Relaxed crystal structures

LiGeSe2 (P-1), relaxed in r2SCAN:
{"group": "P-1", "cell": {"a": 6.873, "b": 8.739, "c": 10.722, "alpha": 74.21, "beta": 76.09, "gamma": 68.93}, "sites": [["Li", "1a", 0, 0, 0], ["Li", "1f", 0.5, 0, 0.5], ["Li", "2i", 0.0093, 0.3525, 0.6913], ["Li", "2i", 0.4697, 0.3136, 0.176], ["Ge", "2i", 0.0405, 0.0275, 0.2948], ["Ge", "2i", 0.0521, 0.742, 0.5962], ["Ge", "2i", 0.0674, 0.616, 0.947], ["Se", "2i", 0.231, 0.3289, 0.4197], ["Se", "2i", 0.2391, 0.1417, 0.0957], ["Se", "2i", 0.2438, 0.0181, 0.7482], ["Se", "2i", 0.2605, 0.6643, 0.0712], ["Se", "2i", 0.2735, 0.5305, 0.7441], ["Se", "2i", 0.2945, 0.7849, 0.3965]]}

LiSnSe2 (P-1), relaxed in r2SCAN:
{"group": "P-1", "cell": {"a": 7.253, "b": 9.281, "c": 11.378, "alpha": 76.75, "beta": 70.21, "gamma": 70.23}, "sites": [["Li", "1a", 0, 0, 0], ["Li", "1f", 0.5, 0, 0.5], ["Li", "2i", -0.0967, 0.3904, 0.7346], ["Li", "2i", 0.4951, 0.2009, 0.1853], ["Sn", "2i", 0.0252, 0.015, 0.297], ["Sn", "2i", 0.0396, 0.7328, 0.5809], ["Sn", "2i", 0.0705, 0.625, 0.9282], ["Se", "2i", 0.2786, 0.3331, 0.3891], ["Se", "2i", 0.2392, 0.1307, 0.0846], ["Se", "2i", 0.2605, 0.0541, 0.7282], ["Se", "2i", 0.269, 0.7091, 0.0262], ["Se", "2i", 0.2457, 0.5182, 0.713], ["Se", "2i", 0.2808, 0.76, 0.3553]]}

NaSnSe2 (P-1), no spin, relaxed in r2SCAN:
{"group": "P-1", "cell": {"a": 7.368, "b": 9.755, "c": 11.644, "alpha": 73.42, "beta": 75.93, "gamma": 67.02}, "sites": [["Na", "1a", 0, 0, 0], ["Na", "1f", 0.5, 0, 0.5], ["Na", "2i", 0.021, 0.3504, 0.689], ["Na", "2i", 0.4638, 0.3137, 0.1749], ["Sn", "2i", 0.046, 0.0173, 0.2974], ["Sn", "2i", 0.0596, 0.7392, 0.5897], ["Sn", "2i", 0.0701, 0.6213, 0.9444], ["Se", "2i", 0.2247, 0.3288, 0.4236], ["Se", "2i", 0.24, 0.1345, 0.1007], ["Se", "2i", 0.2457, 0.0131, 0.7494], ["Se", "2i", 0.2624, 0.6633, 0.0703], ["Se", "2i", 0.2821, 0.5364, 0.7443], ["Se", "2i", 0.3037, 0.7655, 0.3897]]}

LiGeS2 (P-1), relaxed in r2SCAN:
{"group": "P-1", "cell": {"a": 6.64, "b": 8.526, "c": 10.353, "alpha": 72.68, "beta": 75.07, "gamma": 66.81}, "sites": [["Li", "1a", 0, 0, 0], ["Li", "1f", 0.5, 0, 0.5], ["Li", "2i", -0.0077, 0.3508, 0.6909], ["Li", "2i", 0.4738, 0.3093, 0.1758], ["Ge", "2i", 0.0441, 0.0186, 0.2965], ["Ge", "2i", 0.057, 0.7409, 0.5965], ["Ge", "2i", 0.0669, 0.6201, 0.946], ["S", "2i", 0.2202, 0.3259, 0.4129], ["S", "2i", 0.2339, 0.1339, 0.0992], ["S", "2i", 0.2356, 0.0187, 0.7447], ["S", "2i", 0.2543, 0.6622, 0.0667], ["S", "2i", 0.276, 0.5398, 0.7475], ["S", "2i", 0.2909, 0.7699, 0.3956]]}
